Relaxed structures from a DFT study of Al on Si's site next to interstitial H in Si2N2O (Cmc21)

They can include metastable forms, forms that only their symmetry keeps from distorting, and reference structures, such as a clean host or a free molecule. Many lattices were held, and may come from another functional. Learned potentials proposed many of the starting structures, and made any amorphous part.

A supercell with the defect (1 Al, 1 H, 32 N, 16 O and 31 Si atoms), relaxed in r2SCAN:
81
Lattice="8.8847 5.501 0 4.4423 -8.2515 4.8559 4.4423 2.7505 -9.7118" pbc="T T T"
H 8.055 4.273 -9.282
Si 7.311 -0.832 -7.279
Si 6.007 1.911 -7.275
Si 11.759 1.9 -7.284
Si 10.491 4.672 -7.289
O 4.452 1.597 -6.959
O 8.915 4.331 -7.008
N 10.837 6.187 -6.553
N 6.937 0.679 -6.531
N 10.809 0.677 -6.53
N 6.378 3.429 -6.523
N 11.416 3.427 -6.54
N 15.258 3.431 -6.53
Si 6.023 -1.923 -4.853
Al 11.823 -1.791 -4.896
Si 7.294 0.844 -4.853
Si 10.403 0.836 -4.852
Si 16.25 0.851 -4.851
Si 11.768 3.564 -4.862
Si 10.463 6.321 -4.88
Si 5.984 3.58 -4.843
O 8.939 -4.226 -4.588
O 8.845 1.262 -4.637
O 13.336 3.898 -4.59
O 13.457 -1.498 -4.52
N 11.59 -3.587 -4.13
N 6.4 -3.436 -4.105
N 6.962 -0.68 -4.103
N 10.691 -0.651 -4.074
N 15.976 -0.684 -4.116
N 6.332 2.063 -4.098
N 11.375 2.062 -4.109
N 10.832 4.81 -4.125
Si 10.472 4.656 -2.454
Si 6.002 -3.58 -2.436
Si 11.786 -3.594 -2.355
Si 7.299 -0.827 -2.42
Si 10.41 -0.813 -2.423
Si 16.224 -0.817 -2.422
Si 6.002 1.929 -2.413
Si 11.748 1.902 -2.439
O 13.32 1.569 -2.196
O 8.901 4.34 -2.194
O 8.855 -1.171 -2.093
O 4.433 1.586 -2.137
N 6.944 -4.81 -1.685
N 6.339 -2.057 -1.689
N 11.365 -2.075 -1.689
N 1.957 0.665 -1.692
N 6.94 0.687 -1.673
N 10.819 0.68 -1.656
N 6.409 3.436 -1.672
N 11.391 3.419 -1.684
Si 7.292 -4.664 -0.005
Si 2.859 -1.943 -0.008
Si 5.985 -1.915 -0.011
Si 11.751 -1.924 -0.006
Si 1.556 0.77 -0.038
Si 7.322 0.816 0
Si 10.458 0.821 0.01
Si 6.081 3.61 0.015
O 8.862 -4.307 0.243
O 13.329 -1.604 0.218
O 4.416 -1.542 0.252
O 8.888 1.152 0.266
N 6.964 -6.204 0.715
N 6.329 -3.432 0.721
N 1.885 -0.723 0.743
N 6.392 2.06 0.746
N 11.384 -3.437 0.75
N 6.94 -0.694 0.75
N 10.829 -0.691 0.759
N 11.395 2.056 0.756
Si 7.309 -6.312 2.397
Si 6.002 -3.589 2.41
Si 11.771 -3.579 2.425
Si 10.462 -0.838 2.435
O 4.431 -3.91 2.686
O 8.892 -1.191 2.674
N 6.95 -4.815 3.081
N 11.429 -2.059 3.186

A supercell with the defect (1 Al, 1 H, 32 N, 16 O and 31 Si atoms), relaxed in HSE06:
81
Lattice="8.8847 5.501 0 4.4423 -8.2515 4.8559 4.4423 2.7505 -9.7118" pbc="T T T"
H 8.045 4.276 -9.274
Si 7.307 -0.829 -7.277
Si 6.009 1.913 -7.273
Si 11.756 1.903 -7.283
Si 10.493 4.674 -7.288
O 4.452 1.616 -6.971
O 8.914 4.348 -7.021
N 6.925 0.676 -6.525
N 10.822 0.673 -6.525
N 6.39 3.426 -6.517
N 11.404 3.424 -6.535
N 15.269 3.428 -6.525
N 10.848 6.183 -6.548
Si 6.025 -1.924 -4.852
Al 11.821 -1.791 -4.897
Si 7.292 0.842 -4.852
Si 10.406 0.835 -4.85
Si 16.247 0.849 -4.85
Si 11.766 3.563 -4.861
Si 10.465 6.318 -4.88
Si 5.987 3.578 -4.841
O 8.938 -4.244 -4.599
O 8.845 1.244 -4.647
O 13.336 3.882 -4.601
O 13.459 -1.519 -4.53
N 11.58 -3.586 -4.126
N 6.41 -3.432 -4.1
N 6.951 -0.677 -4.099
N 15.964 -0.68 -4.111
N 10.706 -0.644 -4.068
N 6.344 2.067 -4.093
N 11.364 2.067 -4.104
N 10.843 4.814 -4.12
Si 10.474 4.658 -2.453
Si 6.004 -3.578 -2.434
Si 11.783 -3.592 -2.353
Si 7.298 -0.826 -2.419
Si 10.414 -0.81 -2.421
Si 16.221 -0.815 -2.42
Si 6.005 1.931 -2.411
Si 11.746 1.905 -2.437
O 13.32 1.587 -2.207
O 8.901 4.36 -2.205
O 8.855 -1.154 -2.107
O 4.434 1.603 -2.149
N 6.932 -4.813 -1.68
N 6.351 -2.061 -1.685
N 11.355 -2.078 -1.684
N 1.969 0.662 -1.687
N 6.929 0.683 -1.668
N 10.831 0.678 -1.651
N 6.422 3.431 -1.668
N 11.379 3.416 -1.679
Si 7.29 -4.667 -0.004
Si 2.857 -1.945 -0.007
Si 5.988 -1.917 -0.01
Si 11.749 -1.926 -0.005
Si 1.558 0.767 -0.037
Si 7.321 0.813 0.001
Si 10.461 0.819 0.012
Si 6.086 3.606 0.016
O 8.863 -4.326 0.234
O 4.416 -1.561 0.241
O 13.329 -1.623 0.207
O 8.889 1.132 0.256
N 6.952 -6.201 0.719
N 6.341 -3.429 0.726
N 1.897 -0.72 0.748
N 11.373 -3.433 0.755
N 6.928 -0.691 0.755
N 10.842 -0.687 0.764
N 6.407 2.063 0.751
N 11.383 2.061 0.762
Si 7.307 -6.311 2.398
Si 6.004 -3.587 2.41
Si 11.769 -3.577 2.426
Si 10.463 -0.836 2.436
O 4.43 -3.891 2.674
O 8.891 -1.172 2.662
N 6.937 -4.82 3.084
N 11.416 -2.063 3.191

A supercell with the defect (1 Al, 1 H, 32 N, 16 O and 31 Si atoms), relaxed in PBEsol:
81
Lattice="8.8847 5.501 0 4.4423 -8.2515 4.8559 4.4423 2.7505 -9.7118" pbc="T T T"
H 8.086 4.263 -9.298
Si 7.317 -0.838 -7.28
Si 6.002 1.904 -7.278
Si 11.763 1.894 -7.287
Si 10.485 4.666 -7.293
O 8.914 4.295 -6.987
O 4.453 1.558 -6.935
N 11.434 3.43 -6.55
N 10.819 6.19 -6.564
N 6.957 0.683 -6.539
N 10.791 0.68 -6.539
N 6.358 3.433 -6.533
N 15.239 3.435 -6.539
Si 6.019 -1.918 -4.855
Al 11.829 -1.785 -4.896
Si 10.395 0.84 -4.854
Si 7.299 0.851 -4.855
Si 16.262 0.858 -4.853
Si 11.772 3.568 -4.865
Si 10.458 6.326 -4.885
Si 5.977 3.587 -4.846
O 8.944 -4.188 -4.57
O 8.843 1.302 -4.617
O 13.336 3.93 -4.566
O 13.456 -1.456 -4.488
N 11.611 -3.59 -4.141
N 6.386 -3.439 -4.113
N 6.98 -0.682 -4.112
N 10.667 -0.659 -4.085
N 16 -0.688 -4.125
N 6.311 2.061 -4.107
N 11.391 2.057 -4.118
N 10.814 4.806 -4.135
Si 10.467 4.649 -2.457
Si 5.997 -3.586 -2.439
Si 11.789 -3.599 -2.36
Si 7.303 -0.833 -2.422
Si 10.402 -0.819 -2.426
Si 16.23 -0.823 -2.424
Si 5.996 1.925 -2.414
Si 11.752 1.895 -2.442
O 13.32 1.529 -2.178
O 8.9 4.301 -2.174
O 8.852 -1.208 -2.07
O 4.433 1.548 -2.112
N 6.962 -4.806 -1.693
N 6.318 -2.053 -1.699
N 11.38 -2.071 -1.699
N 1.941 0.668 -1.702
N 6.959 0.691 -1.682
N 10.798 0.684 -1.665
N 6.386 3.442 -1.679
N 11.409 3.421 -1.693
Si 7.296 -4.658 -0.007
Si 2.863 -1.936 -0.011
Si 5.978 -1.908 -0.014
Si 11.754 -1.918 -0.01
Si 1.555 0.778 -0.04
Si 7.326 0.822 -0.003
Si 10.452 0.827 0.009
Si 6.073 3.62 0.015
O 13.329 -1.569 0.237
O 8.861 -4.268 0.265
O 4.414 -1.502 0.272
O 8.887 1.191 0.291
N 6.983 -6.208 0.705
N 6.306 -3.436 0.712
N 11.4 -3.44 0.741
N 1.866 -0.727 0.734
N 6.956 -0.697 0.741
N 6.367 2.057 0.734
N 11.415 2.053 0.748
N 10.811 -0.693 0.751
Si 7.316 -6.318 2.394
Si 5.998 -3.595 2.408
Si 11.775 -3.583 2.422
Si 10.457 -0.844 2.434
O 4.432 -3.952 2.709
O 8.891 -1.229 2.694
N 6.975 -4.809 3.071
N 11.448 -2.055 3.178

A supercell with the defect (1 Al, 1 H, 32 N, 16 O and 31 Si atoms), relaxed in RPBE:
81
Lattice="8.8847 5.501 0 4.4423 -8.2515 4.8559 4.4423 2.7505 -9.7118" pbc="T T T"
H 8.088 4.248 -9.303
Si 7.325 -0.849 -7.281
Si 5.996 1.893 -7.279
Si 11.769 1.885 -7.288
Si 10.479 4.658 -7.292
O 8.914 4.247 -6.966
O 4.453 1.503 -6.922
N 11.46 3.435 -6.559
N 10.794 6.196 -6.572
N 6.987 0.688 -6.548
N 10.766 0.684 -6.547
N 6.332 3.436 -6.542
N 15.214 3.44 -6.547
Si 6.013 -1.907 -4.856
Al 11.837 -1.773 -4.896
Si 10.39 0.848 -4.854
Si 7.307 0.861 -4.856
Si 16.266 0.866 -4.854
Si 11.778 3.577 -4.866
Si 10.451 6.336 -4.885
Si 5.971 3.596 -4.847
O 8.945 -4.145 -4.556
O 8.845 1.349 -4.599
O 13.336 3.981 -4.551
O 13.458 -1.395 -4.475
N 11.628 -3.593 -4.147
N 6.363 -3.443 -4.122
N 7.004 -0.685 -4.12
N 10.643 -0.665 -4.095
N 16.026 -0.692 -4.133
N 6.289 2.058 -4.115
N 11.417 2.052 -4.127
N 10.787 4.803 -4.143
Si 10.459 4.64 -2.458
Si 5.992 -3.594 -2.439
Si 11.794 -3.611 -2.358
Si 7.31 -0.841 -2.423
Si 10.396 -0.829 -2.429
Si 16.237 -0.832 -2.425
Si 5.991 1.917 -2.416
Si 11.759 1.886 -2.442
O 13.321 1.48 -2.161
O 8.899 4.248 -2.16
O 8.853 -1.258 -2.059
O 4.433 1.499 -2.103
N 6.99 -4.8 -1.702
N 11.404 -2.067 -1.71
N 6.293 -2.048 -1.707
N 1.913 0.674 -1.711
N 6.985 0.697 -1.691
N 10.773 0.688 -1.673
N 6.359 3.448 -1.686
N 11.435 3.426 -1.701
Si 7.302 -4.648 -0.007
Si 2.869 -1.928 -0.012
Si 5.973 -1.899 -0.014
Si 11.76 -1.908 -0.012
Si 1.546 0.785 -0.041
Si 7.33 0.834 -0.003
Si 10.445 0.837 0.008
Si 6.064 3.633 0.015
O 8.861 -4.219 0.281
O 4.414 -1.456 0.288
O 13.328 -1.515 0.253
O 8.885 1.243 0.307
N 7.006 -6.211 0.696
N 6.283 -3.44 0.704
N 11.425 -3.443 0.731
N 1.841 -0.732 0.725
N 6.98 -0.7 0.733
N 10.784 -0.698 0.742
N 11.44 2.049 0.74
N 6.338 2.055 0.726
Si 7.321 -6.326 2.391
Si 5.994 -3.606 2.407
Si 11.78 -3.593 2.421
Si 10.451 -0.853 2.433
O 4.434 -4.007 2.724
O 8.891 -1.278 2.71
N 7.005 -4.804 3.063
N 11.473 -2.05 3.169
